Relaxed point defects in Ca3Te2Se (P63/mmc)

Each is one defect in a periodic cell, named by the atoms that it adds and removes. Nearby atoms may have rearranged, and its site needn't be the most stable one. Unless it was free, the lattice is the bulk crystal's, which may come from another functional.

One Se vacancy (Ca42Se13Te28, charge +2), loosely relaxed in r2SCAN+rVV10:
83
Lattice="8.687 7.5232 0 10.8588 -3.7616 0 4.3435 0 -22.0403" pbc="T T T"
Te 10.75 -1.212 -20.23
Te 13.047 2.397 -20.232
Te 8.777 2.579 -20.227
Te 15.202 -1.313 -20.078
Te 17.373 2.507 -20.144
Te 21.766 2.535 -20.081
Te 15.15 6.298 -20.082
Ca 12.792 -2.375 -18.402
Ca 6.748 1.392 -18.404
Ca 13.033 4.746 -18.406
Ca 15.222 1.218 -18.3
Ca 10.86 1.255 -18.307
Ca 19.564 1.294 -18.299
Ca 17.33 5.015 -18.3
Se 8.65 0.03 -16.535
Se 13.019 -0.044 -16.533
Se 17.388 -0.039 -16.535
Se 10.903 3.782 -16.535
Se 15.163 3.766 -16.536
Se 19.566 3.794 -16.533
Ca 15.225 1.22 -14.769
Ca 10.859 1.258 -14.76
Ca 19.565 1.29 -14.77
Ca 17.328 5.017 -14.77
Ca 12.789 -2.372 -14.665
Ca 6.75 1.393 -14.663
Ca 13.035 4.746 -14.663
Te 15.199 -1.313 -12.989
Te 6.462 -1.226 -12.985
Te 10.907 6.299 -12.989
Te 17.376 2.508 -12.926
Te 10.749 -1.211 -12.836
Te 13.051 2.397 -12.837
Te 8.777 2.579 -12.837
Ca 13.032 -0.06 -10.95
Ca 4.343 0.001 -11.003
Ca 17.359 0.01 -10.999
Ca 19.541 3.741 -11
Ca 10.911 3.793 -10.951
Ca 15.222 3.768 -11
Ca 8.631 0.031 -10.949
Te 8.691 5.011 -9.151
Te 17.374 5.018 -9.152
Te 13.026 -2.543 -9.139
Te 6.484 1.273 -9.135
Te 10.857 1.253 -9.138
Te 15.199 1.253 -9.15
Te 13.063 5.027 -9.138
Ca 10.86 -1.258 -7.254
Ca 8.687 2.508 -7.251
Ca 13.032 2.504 -7.25
Ca 17.374 2.507 -7.256
Ca 6.528 -1.247 -7.242
Ca 15.184 -1.248 -7.242
Ca 10.861 6.252 -7.245
Se 4.346 0.001 -5.512
Se 8.686 0.002 -5.514
Se 13.026 0 -5.511
Se 6.514 3.757 -5.517
Se 10.861 3.758 -5.513
Se 15.203 3.758 -5.514
Se 19.545 3.759 -5.518
Ca 6.512 -1.258 -3.774
Ca 10.842 -1.249 -3.786
Ca 4.343 2.507 -3.775
Ca 8.688 2.507 -3.776
Ca 13.029 2.507 -3.773
Ca 17.376 2.49 -3.788
Ca 10.87 6.278 -3.785
Te 8.683 -2.545 -1.891
Te 2.141 1.275 -1.892
Te 6.515 1.252 -1.889
Te 10.854 1.251 -1.876
Te 15.205 1.25 -1.881
Te 8.716 5.029 -1.89
Te 13.028 5.019 -1.875
Ca 8.688 -0.062 -0.076
Ca 4.287 0.031 -0.077
Ca 6.563 3.793 -0.079
Ca 13.016 0.011 -0.028
Ca 15.198 3.74 -0.028
Ca 10.875 3.77 -0.029
Ca 19.544 3.762 -0.025

One Se vacancy (Ca42Se13Te28, charge +1, atomic moments summing to 0.2 μB), loosely relaxed in r2SCAN+rVV10:
83
Lattice="8.687 7.5232 0 10.8588 -3.7616 0 4.3435 0 -22.0403" pbc="T T T"
Te 10.808 -1.236 -20.195
Te 8.723 2.538 -20.197
Te 13.039 2.461 -20.195
Te 17.372 2.507 -20.156
Te 15.201 -1.284 -20.126
Te 21.741 2.522 -20.124
Te 15.175 6.284 -20.127
Ca 12.907 -2.438 -18.335
Ca 15.212 1.233 -18.294
Ca 6.631 1.322 -18.336
Ca 10.858 1.256 -18.297
Ca 19.554 1.275 -18.293
Ca 13.031 4.883 -18.336
Ca 17.348 5.014 -18.293
Se 8.669 0.017 -16.535
Se 13.02 -0.018 -16.533
Se 17.385 -0.017 -16.535
Se 10.876 3.769 -16.535
Se 15.187 3.759 -16.535
Se 19.553 3.774 -16.533
Ca 15.215 1.234 -14.777
Ca 10.857 1.258 -14.771
Ca 19.557 1.273 -14.776
Ca 17.347 5.016 -14.777
Ca 12.912 -2.438 -14.732
Ca 6.632 1.325 -14.733
Ca 13.034 4.881 -14.733
Te 15.202 -1.28 -12.939
Te 6.491 -1.238 -12.941
Te 10.809 -1.238 -12.873
Te 8.724 2.541 -12.871
Te 13.042 2.458 -12.874
Te 17.375 2.507 -12.913
Te 10.884 6.283 -12.942
Ca 4.343 0.001 -11.011
Ca 8.661 0.015 -10.986
Ca 13.032 -0.029 -10.985
Ca 17.365 0.006 -11.008
Ca 19.544 3.749 -11.012
Ca 10.885 3.779 -10.985
Ca 15.214 3.767 -11.01
Te 13.028 -2.526 -9.139
Te 6.5 1.26 -9.137
Te 10.857 1.254 -9.139
Te 15.2 1.255 -9.143
Te 8.69 5.014 -9.144
Te 13.047 5.021 -9.137
Te 17.376 5.018 -9.146
Ca 6.522 -1.251 -7.251
Ca 10.861 -1.255 -7.258
Ca 4.334 2.509 -7.253
Ca 8.686 2.507 -7.258
Ca 13.03 2.505 -7.256
Ca 17.374 2.508 -7.259
Ca 10.86 6.261 -7.253
Se 4.344 -0.001 -5.513
Se 8.686 0 -5.514
Se 13.028 -0.001 -5.512
Se 6.514 3.759 -5.515
Se 10.858 3.759 -5.515
Se 15.201 3.759 -5.514
Se 19.545 3.761 -5.516
Ca 6.513 -1.256 -3.77
Ca 10.849 -1.252 -3.776
Ca 4.343 2.504 -3.77
Ca 8.687 2.506 -3.77
Ca 13.028 2.507 -3.769
Ca 17.375 2.498 -3.778
Ca 10.864 6.273 -3.776
Te 8.683 -2.526 -1.89
Te 15.204 1.25 -1.887
Te 2.155 1.262 -1.891
Te 6.514 1.251 -1.887
Te 10.854 1.251 -1.883
Te 8.699 5.022 -1.889
Te 13.029 5.019 -1.882
Ca 4.314 0.013 -0.041
Ca 8.689 -0.031 -0.04
Ca 13.02 0.005 -0.019
Ca 15.2 3.748 -0.018
Ca 6.538 3.779 -0.042
Ca 10.867 3.767 -0.019
Ca 19.543 3.761 -0.017

One Te vacancy (Ca42Se14Te27, charge +2), relaxed in r2SCAN+rVV10:
83
Lattice="8.687 7.5232 0 10.8588 -3.7616 0 4.3435 0 -22.0403" pbc="T T T"
Te 10.935 -1.255 -20.158
Te 13.064 2.441 -20.165
Te 17.334 2.439 -20.156
Te 8.614 2.511 -20.169
Te 21.759 2.57 -20.166
Te 15.168 6.336 -20.159
Ca 19.545 1.233 -18.261
Ca 10.874 1.259 -18.262
Ca 13.018 5.025 -18.262
Ca 17.373 5.014 -18.269
Ca 12.877 -2.598 -18.129
Ca 6.672 1.166 -18.129
Ca 15.2 1.426 -18.129
Se 4.342 0.05 -16.587
Se 13.075 -0.023 -16.584
Se 17.333 -0.027 -16.584
Se 10.86 3.762 -16.554
Se 8.733 -0.025 -16.513
Se 19.503 3.734 -16.514
Se 15.199 3.81 -16.515
Ca 10.876 1.263 -14.752
Ca 8.684 4.998 -14.751
Ca 13.015 5.028 -14.752
Ca 13.044 -2.497 -14.703
Ca 15.207 1.239 -14.702
Ca 6.499 1.261 -14.702
Ca 17.373 5.015 -14.727
Te 6.503 -1.254 -12.897
Te 15.2 -1.254 -12.869
Te 10.863 -1.246 -12.898
Te 8.692 2.501 -12.902
Te 13.033 2.516 -12.902
Te 17.381 2.503 -12.894
Te 10.853 6.268 -12.901
Ca 4.338 -0.011 -10.994
Ca 8.684 -0.003 -11.005
Ca 13.024 0.008 -10.994
Ca 6.524 3.762 -10.994
Ca 10.86 3.761 -11.005
Ca 15.205 3.76 -11.004
Ca 19.545 3.764 -11.005
Te 13.027 -2.51 -9.143
Te 6.514 1.247 -9.143
Te 10.854 1.256 -9.141
Te 15.201 1.257 -9.14
Te 8.695 5.018 -9.141
Te 13.032 5.009 -9.137
Te 17.373 5.014 -9.142
Ca 6.513 -1.259 -7.276
Ca 10.859 -1.255 -7.284
Ca 4.343 2.506 -7.289
Ca 8.683 2.507 -7.286
Ca 13.029 2.505 -7.275
Ca 17.375 2.504 -7.287
Ca 10.865 6.267 -7.275
Se 4.337 0.002 -5.502
Se 8.684 -0.019 -5.509
Se 13.018 0.007 -5.507
Se 6.515 3.76 -5.521
Se 10.859 3.751 -5.501
Se 15.209 3.763 -5.502
Se 19.562 3.766 -5.508
Ca 6.504 -1.265 -3.798
Ca 10.858 -1.254 -3.803
Ca 4.31 2.531 -3.831
Ca 8.683 2.463 -3.831
Ca 13.028 2.52 -3.797
Ca 17.413 2.525 -3.83
Ca 10.873 6.263 -3.798
Te 6.441 1.29 -1.929
Te 15.27 1.295 -1.928
Te 8.693 4.932 -1.928
Te 13.031 5.017 -1.868
Te 8.712 -2.491 -1.839
Te 10.858 1.221 -1.838
Te 2.143 1.269 -1.84
Ca 8.537 0.084 -0.161
Ca 13.177 0.086 -0.161
Ca 8.688 7.355 -0.161
Ca 4.337 -0.008 -0.014
Ca 6.517 3.762 -0.002
Ca 10.87 3.76 -0.014
Ca 15.198 3.77 -0.016

One Te vacancy (Ca42Se14Te27, charge +1, atomic moments summing to 0.2 μB), relaxed in r2SCAN+rVV10:
83
Lattice="8.687 7.5232 0 10.8588 -3.7616 0 4.3435 0 -22.0403" pbc="T T T"
Te 10.903 -1.262 -20.16
Te 8.641 2.514 -20.162
Te 13.044 2.465 -20.164
Te 17.349 2.464 -20.159
Te 21.745 2.549 -20.163
Te 15.189 6.313 -20.16
Ca 10.854 1.255 -18.275
Ca 19.553 1.253 -18.273
Ca 13.031 5.01 -18.278
Ca 17.373 5.011 -18.279
Ca 12.998 -2.528 -18.233
Ca 6.547 1.238 -18.233
Ca 15.198 1.286 -18.235
Se 4.344 0.024 -16.565
Se 13.05 -0.012 -16.563
Se 17.352 -0.011 -16.565
Se 8.683 0.001 -16.542
Se 10.86 3.762 -16.546
Se 15.203 3.756 -16.543
Se 19.548 3.763 -16.541
Ca 13.035 -2.503 -14.753
Ca 15.204 1.248 -14.753
Ca 6.508 1.258 -14.753
Ca 10.861 1.259 -14.774
Ca 19.549 1.25 -14.772
Ca 13.025 5.017 -14.775
Ca 17.373 5.016 -14.768
Te 6.508 -1.255 -12.905
Te 15.2 -1.254 -12.894
Te 10.859 -1.249 -12.905
Te 8.688 2.504 -12.905
Te 13.03 2.51 -12.906
Te 17.378 2.506 -12.904
Te 10.859 6.269 -12.905
Ca 4.341 -0.002 -11.009
Ca 8.684 -0.002 -11.014
Ca 13.03 0.002 -11.009
Ca 6.518 3.761 -11.009
Ca 10.858 3.762 -11.013
Ca 15.204 3.76 -11.014
Ca 19.546 3.762 -11.015
Te 13.028 -2.51 -9.142
Te 6.514 1.25 -9.141
Te 10.857 1.253 -9.142
Te 15.202 1.256 -9.139
Te 8.69 5.016 -9.138
Te 13.031 5.014 -9.139
Te 17.374 5.014 -9.142
Ca 6.516 -1.257 -7.266
Ca 10.86 -1.256 -7.27
Ca 4.341 2.507 -7.271
Ca 8.686 2.505 -7.269
Ca 13.031 2.505 -7.266
Ca 17.374 2.507 -7.269
Ca 10.862 6.269 -7.265
Se 4.343 0 -5.504
Se 8.687 -0.006 -5.507
Se 13.027 0.001 -5.507
Se 6.515 3.76 -5.512
Se 10.859 3.757 -5.505
Se 15.205 3.761 -5.503
Se 19.549 3.761 -5.507
Ca 6.514 -1.258 -3.775
Ca 10.86 -1.256 -3.783
Ca 4.336 2.511 -3.787
Ca 8.687 2.499 -3.785
Ca 13.029 2.511 -3.775
Ca 17.383 2.509 -3.784
Ca 10.862 6.265 -3.777
Te 8.702 -2.504 -1.856
Te 10.856 1.238 -1.858
Te 2.164 1.258 -1.862
Te 6.508 1.259 -1.884
Te 15.209 1.252 -1.885
Te 8.687 5.006 -1.879
Te 13.028 5.018 -1.875
Ca 4.351 -0.002 -0.008
Ca 8.662 0.009 -0.042
Ca 13.054 0.012 -0.043
Ca 6.515 3.764 0
Ca 10.859 3.767 -0.005
Ca 15.195 3.756 -0.012
Ca 8.693 7.502 -0.04

One Ca vacancy (Ca41Se14Te28, charge -1, atomic moments summing to 0.6 μB), relaxed in r2SCAN+rVV10:
83
Lattice="8.687 7.5232 0 10.8588 -3.7616 0 4.3435 0 -22.0403" pbc="T T T"
Te 10.849 -1.273 -20.159
Te 15.195 -1.244 -20.164
Te 13.02 2.51 -20.164
Te 17.365 2.507 -20.155
Te 21.724 2.501 -20.161
Te 8.68 2.509 -20.149
Te 15.203 6.262 -20.15
Ca 13.024 -2.514 -18.282
Ca 10.853 1.244 -18.286
Ca 6.507 1.251 -18.28
Ca 15.193 1.253 -18.282
Ca 19.539 1.251 -18.281
Ca 13.025 5.005 -18.278
Ca 17.37 5.007 -18.273
Se 4.337 -0.003 -16.541
Se 8.683 -0.006 -16.536
Se 13.027 0 -16.54
Se 17.369 -0.004 -16.539
Se 10.854 3.759 -16.539
Se 15.2 3.758 -16.534
Se 19.54 3.76 -16.534
Ca 13.02 -2.495 -14.778
Ca 6.505 1.24 -14.778
Ca 10.851 1.255 -14.778
Ca 15.215 1.254 -14.775
Ca 19.544 1.256 -14.775
Ca 13.029 5.012 -14.776
Ca 17.37 5.015 -14.762
Te 6.501 -1.265 -12.887
Te 15.2 -1.254 -12.9
Te 10.852 -1.24 -12.889
Te 8.666 2.505 -12.908
Te 13.036 2.491 -12.909
Te 17.388 2.506 -12.884
Te 10.866 6.285 -12.909
Ca 4.343 0.02 -10.978
Ca 8.642 0.019 -10.99
Ca 13.045 -0.008 -10.977
Ca 15.207 3.716 -10.989
Ca 6.499 3.754 -10.977
Ca 10.853 3.762 -11.049
Ca 19.584 3.792 -10.987
Te 10.837 1.271 -9.19
Te 8.707 5.026 -9.189
Te 13.023 4.994 -9.192
Te 17.373 5.019 -9.164
Te 13.072 -2.478 -9.088
Te 15.204 1.207 -9.084
Te 6.47 1.278 -9.088
Ca 6.492 -1.279 -7.28
Ca 10.844 -1.221 -7.284
Ca 8.694 2.537 -7.278
Ca 13.002 2.507 -7.277
Ca 17.41 2.51 -7.279
Ca 10.876 6.253 -7.279
Ca 4.342 2.513 -6.796
Se 4.346 -0.187 -5.589
Se 12.858 0.105 -5.594
Se 6.682 3.866 -5.597
Se 8.657 0.007 -5.535
Se 15.222 3.743 -5.532
Se 10.859 3.77 -5.519
Se 19.563 3.795 -5.533
Ca 6.489 -1.209 -3.812
Ca 10.912 -1.228 -3.821
Ca 8.626 2.531 -3.817
Ca 13.058 2.466 -3.808
Ca 17.35 2.462 -3.812
Ca 10.898 6.315 -3.818
Te 8.71 -2.514 -1.909
Te 15.197 1.223 -1.896
Te 2.213 1.283 -1.903
Te 6.474 1.272 -1.9
Te 10.826 1.268 -1.885
Te 8.696 5.035 -1.881
Te 13.027 5.005 -1.886
Ca 0.017 0.009 -0.005
Ca 4.343 0.004 -0.024
Ca 8.648 -0.005 -0.023
Ca 13.04 0.004 -0.033
Ca 15.201 3.727 -0.036
Ca 6.484 3.751 -0.042
Ca 10.855 3.762 -0.007

Se in place of one Ca atom (Ca41Se15Te28, charge +2), relaxed in r2SCAN+rVV10:
84
Lattice="8.687 7.5232 0 10.8588 -3.7616 0 4.3435 0 -22.0403" pbc="T T T"
Ca 8.72 0.004 -22.036
Te 15.191 -1.419 -20.312
Te 21.869 2.589 -20.326
Te 15.049 6.358 -20.319
Te 10.829 -1.27 -20.163
Te 8.691 2.533 -20.159
Te 13.059 2.491 -20.168
Te 17.388 2.504 -20.138
Ca 13.017 -2.505 -18.254
Ca 6.525 1.259 -18.252
Ca 10.863 1.25 -18.278
Ca 13.03 4.996 -18.252
Ca 19.526 1.224 -18.229
Ca 15.196 1.273 -18.241
Ca 17.405 5 -18.231
Se 4.343 -0.004 -16.565
Se 8.676 -0.016 -16.571
Se 13.047 -0.007 -16.57
Se 17.36 -0.004 -16.566
Se 19.556 3.745 -16.567
Se 10.855 3.775 -16.569
Se 15.209 3.775 -16.568
Ca 13.042 -2.513 -14.77
Ca 6.507 1.242 -14.77
Ca 10.859 1.254 -14.782
Ca 15.199 1.251 -14.762
Ca 19.551 1.253 -14.754
Ca 13.027 5.025 -14.769
Ca 17.373 5.018 -14.756
Te 6.514 -1.258 -12.905
Te 10.864 -1.252 -12.919
Te 15.204 -1.257 -12.91
Te 8.685 2.497 -12.92
Te 13.026 2.508 -12.919
Te 17.371 2.505 -12.913
Te 10.861 6.268 -12.906
Ca 4.344 -0.006 -11.025
Ca 8.691 -0.003 -11.03
Ca 13.034 -0.001 -11.029
Ca 6.514 3.758 -11.029
Ca 10.855 3.753 -11.03
Ca 15.198 3.756 -11.027
Ca 19.543 3.759 -11.035
Te 13.028 -2.515 -9.15
Te 17.374 5.01 -9.151
Te 6.516 1.248 -9.144
Te 10.863 1.244 -9.139
Te 15.202 1.255 -9.135
Te 8.685 5.012 -9.149
Te 13.024 5.006 -9.135
Ca 6.516 -1.266 -7.297
Ca 10.861 -1.271 -7.287
Ca 4.338 2.501 -7.299
Ca 8.69 2.506 -7.302
Ca 13.028 2.498 -7.274
Ca 17.382 2.51 -7.287
Ca 10.846 6.266 -7.286
Se 4.332 0.005 -5.486
Se 8.68 -0.025 -5.487
Se 13.033 -0.024 -5.486
Se 6.533 3.755 -5.486
Se 10.836 3.756 -5.484
Se 15.211 3.764 -5.484
Se 19.545 3.754 -5.49
Ca 6.483 -1.255 -3.822
Ca 10.861 -1.248 -3.803
Ca 4.363 2.528 -3.824
Ca 8.69 2.452 -3.828
Ca 13.023 2.5 -3.778
Ca 17.361 2.493 -3.802
Ca 10.87 6.255 -3.802
Te 6.5 1.249 -1.913
Te 15.194 1.22 -1.895
Te 10.826 1.263 -1.886
Te 13.059 5.021 -1.892
Te 8.839 -2.604 -1.736
Te 2.019 1.165 -1.729
Te 8.696 5.18 -1.729
Ca 8.652 0.022 0
Ca 13.036 0.033 -0.005
Ca 6.503 3.72 -0.004
Ca 10.894 3.73 -0.005
Ca 15.168 3.745 -0.015
Se 8.685 7.504 -0.013

Se in place of one Ca atom (Ca41Se15Te28, charge -2), relaxed in r2SCAN+rVV10:
84
Lattice="8.687 7.5232 0 10.8588 -3.7616 0 4.3435 0 -22.0403" pbc="T T T"
Ca 19.616 3.775 -22.032
Ca 13.037 7.476 -22.024
Te 10.907 -1.264 -20.118
Te 15.237 -1.267 -20.14
Te 8.731 2.475 -20.118
Te 13.083 2.484 -20.134
Te 17.413 2.482 -20.137
Te 21.759 2.474 -20.099
Te 15.249 6.229 -20.122
Ca 13.078 -2.525 -18.282
Ca 6.548 1.228 -18.294
Ca 10.9 1.243 -18.282
Ca 15.246 1.231 -18.29
Ca 19.575 1.227 -18.284
Ca 13.075 4.992 -18.278
Ca 17.415 4.986 -18.281
Se 4.367 -0.01 -16.506
Se 8.706 -0.018 -16.509
Se 13.053 -0.009 -16.509
Se 17.396 -0.016 -16.512
Se 10.881 3.747 -16.504
Se 15.228 3.749 -16.502
Se 19.565 3.75 -16.505
Ca 13.028 -2.501 -14.777
Ca 6.515 1.24 -14.782
Ca 10.85 1.24 -14.782
Ca 15.223 1.258 -14.786
Ca 19.557 1.253 -14.777
Ca 13.041 5.011 -14.775
Ca 17.381 5.014 -14.764
Te 6.507 -1.257 -12.891
Te 10.855 -1.244 -12.881
Te 15.201 -1.231 -12.912
Te 8.667 2.505 -12.911
Te 13.017 2.478 -12.922
Te 17.393 2.504 -12.893
Te 10.873 6.283 -12.912
Ca 8.646 0.026 -10.987
Ca 13.039 -0.007 -10.961
Ca 17.355 0.005 -10.972
Ca 4.334 0.08 -11.003
Ca 15.163 3.69 -11.042
Ca 10.842 3.755 -11.05
Ca 19.589 3.78 -10.992
Te 13.014 5.085 -9.27
Te 10.847 1.269 -9.167
Te 8.71 5.024 -9.191
Te 17.285 4.956 -9.234
Te 13.044 -2.468 -9.067
Te 15.189 1.217 -9.077
Te 6.482 1.288 -9.096
Ca 10.627 -1.398 -7.346
Ca 6.493 -1.258 -7.26
Ca 13.058 2.78 -7.335
Ca 8.726 2.529 -7.242
Ca 17.408 2.461 -7.246
Ca 10.864 6.264 -7.238
Ca 4.4 2.473 -6.773
Se 12.39 0.366 -6.026
Se 4.369 -0.243 -5.589
Se 8.61 -0.027 -5.55
Se 6.74 3.847 -5.584
Se 15.254 3.707 -5.531
Se 10.865 3.816 -5.517
Se 19.575 3.787 -5.522
Se 13.858 -0.455 -4.361
Ca 11.07 -1.281 -3.755
Ca 6.523 -1.224 -3.751
Ca 13.158 2.352 -3.766
Ca 8.66 2.475 -3.761
Ca 17.389 2.419 -3.733
Ca 10.94 6.292 -3.738
Te 8.753 -2.522 -1.913
Te 6.534 1.236 -1.865
Te 10.907 1.237 -1.888
Te 13.085 4.95 -1.88
Te 8.745 4.976 -1.866
Te 2.184 1.131 -1.717
Te 15.317 1.297 -1.713
Ca 8.715 -0.018 -0.054
Ca 4.406 -0.028 -0.032
Ca 13.109 -0.048 -0.05
Ca 6.562 3.706 -0.021
Ca 10.914 3.734 -0.019

Se in place of one Ca atom (Ca41Se15Te28, charge -4), relaxed in r2SCAN+rVV10:
84
Lattice="8.687 7.5232 0 10.8588 -3.7616 0 4.3435 0 -22.0403" pbc="T T T"
Ca 10.879 3.688 -22.027
Ca 19.571 4.009 -21.921
Te 15.177 -1.281 -20.112
Te 8.683 2.464 -20.083
Te 13.061 2.48 -20.126
Te 17.336 2.531 -20.079
Te 15.212 6.245 -20.148
Te 10.858 -1.154 -20.038
Te 21.757 2.516 -20.047
Ca 13.027 -2.511 -18.266
Ca 6.508 1.223 -18.297
Ca 15.208 1.242 -18.283
Ca 19.532 1.256 -18.316
Ca 13.057 5.009 -18.295
Ca 17.365 5.017 -18.277
Ca 10.872 1.31 -18.25
Se 4.356 0.004 -16.502
Se 8.685 -0.002 -16.498
Se 13.037 0.012 -16.493
Se 17.376 -0.005 -16.522
Se 10.863 3.772 -16.506
Se 15.205 3.766 -16.495
Se 19.542 3.768 -16.506
Ca 13.033 -2.483 -14.776
Ca 6.517 1.247 -14.786
Ca 10.848 1.255 -14.768
Ca 15.227 1.263 -14.782
Ca 19.549 1.269 -14.794
Ca 13.036 5.02 -14.787
Ca 17.38 5.019 -14.762
Te 6.503 -1.268 -12.919
Te 10.867 -1.238 -12.913
Te 15.222 -1.242 -12.93
Te 8.665 2.527 -12.947
Te 13.041 2.493 -12.949
Te 17.395 2.505 -12.909
Te 10.877 6.297 -12.949
Ca 10.86 3.781 -11.084
Ca 4.36 0.045 -10.977
Ca 8.638 0.026 -11.02
Ca 13.094 -0.011 -10.978
Ca 15.183 3.687 -11.01
Ca 19.599 3.791 -10.993
Ca 6.507 3.756 -10.944
Te 10.87 1.267 -9.35
Te 13.024 5.019 -9.257
Te 17.316 4.985 -9.255
Te 8.742 5.026 -9.25
Te 13.077 -2.479 -9.142
Te 15.224 1.229 -9.092
Te 6.507 1.264 -9.129
Ca 10.723 -1.307 -7.388
Ca 6.475 -1.275 -7.259
Ca 8.866 2.441 -7.326
Ca 12.985 2.592 -7.287
Ca 10.885 6.261 -7.255
Ca 17.487 2.533 -7.212
Ca 15.127 -1.122 -6.531
Se 12.372 0.254 -5.917
Se 7.011 3.844 -5.827
Se 4.355 -0.236 -5.591
Se 8.585 -0.065 -5.563
Se 15.248 3.711 -5.563
Se 19.645 3.812 -5.609
Se 10.911 3.783 -5.531
Se 14.999 -0.155 -3.997
Ca 11.001 -1.295 -3.85
Ca 6.486 -1.278 -3.774
Ca 13.284 2.092 -3.772
Ca 8.666 2.448 -3.841
Ca 10.884 6.284 -3.794
Ca 16.93 1.857 -3.718
Te 8.703 -2.591 -1.957
Te 6.532 1.221 -1.854
Te 10.878 1.206 -1.895
Te 8.66 4.95 -1.905
Te 13.02 4.944 -1.893
Te 2.13 1.177 -1.798
Te 15.192 1.472 -1.2
Ca 8.695 -0.059 -0.1
Ca 4.344 0.003 -0.104
Ca 10.867 3.723 -0.068
Ca 8.642 7.465 -0.062
Ca 13.001 -0.081 0

Se in place of one Ca atom (Ca41Se15Te28, charge -1, atomic moments summing to 0.6 μB), relaxed in r2SCAN+rVV10:
84
Lattice="8.687 7.5232 0 10.8588 -3.7616 0 4.3435 0 -22.0403" pbc="T T T"
Ca 19.566 3.77 -22.029
Ca 13.016 7.5 -22.021
Te 15.221 -1.265 -20.155
Te 21.729 2.473 -20.15
Te 15.232 6.257 -20.156
Te 10.889 -1.269 -20.132
Te 8.714 2.49 -20.141
Te 13.069 2.489 -20.141
Te 17.397 2.489 -20.146
Ca 13.058 -2.531 -18.277
Ca 6.539 1.238 -18.284
Ca 10.885 1.244 -18.276
Ca 15.227 1.232 -18.277
Ca 19.566 1.234 -18.274
Ca 13.055 5.002 -18.282
Ca 17.392 5.002 -18.274
Se 4.359 -0.011 -16.524
Se 8.702 -0.014 -16.52
Se 13.047 -0.014 -16.521
Se 17.394 -0.014 -16.524
Se 10.878 3.75 -16.519
Se 15.221 3.754 -16.521
Se 19.56 3.752 -16.519
Ca 13.03 -2.507 -14.77
Ca 6.521 1.238 -14.778
Ca 10.857 1.237 -14.778
Ca 15.227 1.257 -14.783
Ca 8.705 5.012 -14.774
Ca 13.047 5.011 -14.773
Ca 17.386 5.012 -14.761
Te 6.521 -1.257 -12.886
Te 10.861 -1.245 -12.877
Te 15.212 -1.239 -12.914
Te 8.682 2.499 -12.902
Te 13.027 2.476 -12.919
Te 17.403 2.501 -12.897
Te 10.881 6.272 -12.906
Ca 8.662 0.024 -10.983
Ca 13.054 -0.015 -10.973
Ca 4.351 0.065 -11.013
Ca 10.861 3.744 -11.046
Ca 15.184 3.692 -11.048
Ca 6.51 3.761 -10.984
Ca 19.594 3.773 -11.002
Te 13.035 5.07 -9.253
Te 8.724 5.013 -9.183
Te 17.307 4.964 -9.214
Te 13.067 -2.489 -9.089
Te 10.879 1.249 -9.131
Te 15.213 1.213 -9.096
Te 6.488 1.285 -9.082
Ca 10.684 -1.384 -7.349
Ca 6.502 -1.261 -7.266
Ca 8.727 2.521 -7.25
Ca 17.41 2.461 -7.275
Ca 13.077 2.731 -7.348
Ca 10.882 6.26 -7.272
Ca 4.395 2.48 -6.782
Se 12.718 0.19 -6.03
Se 4.36 -0.222 -5.581
Se 6.722 3.854 -5.575
Se 8.671 -0.035 -5.517
Se 15.24 3.71 -5.519
Se 10.891 3.764 -5.509
Se 19.588 3.793 -5.516
Se 13.857 -0.471 -4.005
Ca 6.504 -1.216 -3.757
Ca 8.64 2.493 -3.757
Ca 13.063 2.461 -3.766
Ca 17.412 2.455 -3.785
Ca 10.928 6.267 -3.782
Ca 10.923 -1.26 -3.743
Te 8.707 -2.539 -1.903
Te 6.511 1.248 -1.879
Te 10.874 1.253 -1.876
Te 8.733 5.016 -1.874
Te 13.059 4.976 -1.873
Te 2.201 1.177 -1.803
Te 15.291 1.253 -1.813
Ca 4.413 -0.014 -0.017
Ca 8.687 -0.01 -0.041
Ca 13.066 -0.021 -0.012
Ca 6.566 3.694 -0.018
Ca 10.885 3.75 -0.006
